Relaxed surfaces of Pt3Te26 (C2/m)

Miller indices refer to the conventional cell with roughly a = 20.7 Å, b = 4.0 Å, c = 22.9 Å, beta = 92.2°. A slab's termination, or an adsorbate's site, needn't be the most stable one. Unless it was free, the lattice is the bulk crystal's, which may come from another functional.

A (001) slab (Pt3Te26), relaxed in r2SCAN+rVV10 with the first 19 atoms held:
29
Lattice="4.0795 0 0 -2.0398 10.3247 0 0 0 33.585" pbc="T T F"
Te 2.04 8.017 11.429
Te 2.04 1.148 11.481
Te 0 4.555 11.476
Pt 0 0 12.823
Pt 2.04 3.437 12.844
Pt 0 6.888 12.802
Te 0 2.308 14.217
Te 2.04 5.77 14.17
Te 0 9.176 14.165
Te 2.04 8.501 16.958
Te 2.04 4.314 17.422
Te 2.04 0.427 17.465
Te 0 6.454 17.862
Te 0 2.333 18.516
Te 2.04 10.022 21.19
Te 2.04 5.972 21.311
Te 2.04 1.73 22.092
Te 0 8.021 22.12
Te 0 3.969 22.217
Te 2.048 8.013 7.098
Te 2.049 3.851 7.724
Te 0.011 5.979 8.134
Te 0.016 9.892 8.175
Te 0.008 1.825 8.715
Te 0.003 1.679 25.485
Te 2.033 3.911 25.539
Te 2.038 7.963 25.577
Te -0.002 5.93 26.437
Te -0.002 10.006 26.416

A (001) slab (Pt3Te26), relaxed in r2SCAN+rVV10:
29
Lattice="4.0795 0 0 -2.0398 10.3247 0 0 0 33.0476" pbc="T T F"
Te 2.062 1.928 7.04
Te 0.019 8.202 7.017
Te 2.062 6.122 7.873
Te -2.015 10.223 7.875
Te 0.027 3.942 7.961
Te 2.052 8.025 10.807
Te 2.058 3.817 11.41
Te 0.011 5.964 11.824
Te 0.014 9.901 11.885
Te 0.01 1.868 12.451
Te 2.042 8.019 15.118
Te 2.038 1.15 15.191
Te -0.001 4.548 15.178
Pt 0 0 16.524
Pt 0.002 6.889 16.495
Pt 2.038 3.436 16.553
Te -0.002 2.306 17.929
Te 2.041 5.777 17.87
Te 0.002 9.175 17.856
Te 2.03 8.457 20.596
Te 2.026 0.424 21.163
Te 2.029 4.36 21.223
Te -0.019 6.508 21.638
Te -0.012 2.3 22.24
Te 2.013 6.383 25.087
Te 4.055 0.102 25.173
Te -0.022 4.202 25.175
Te 2.021 2.123 26.031
Te -0.022 8.397 26.008
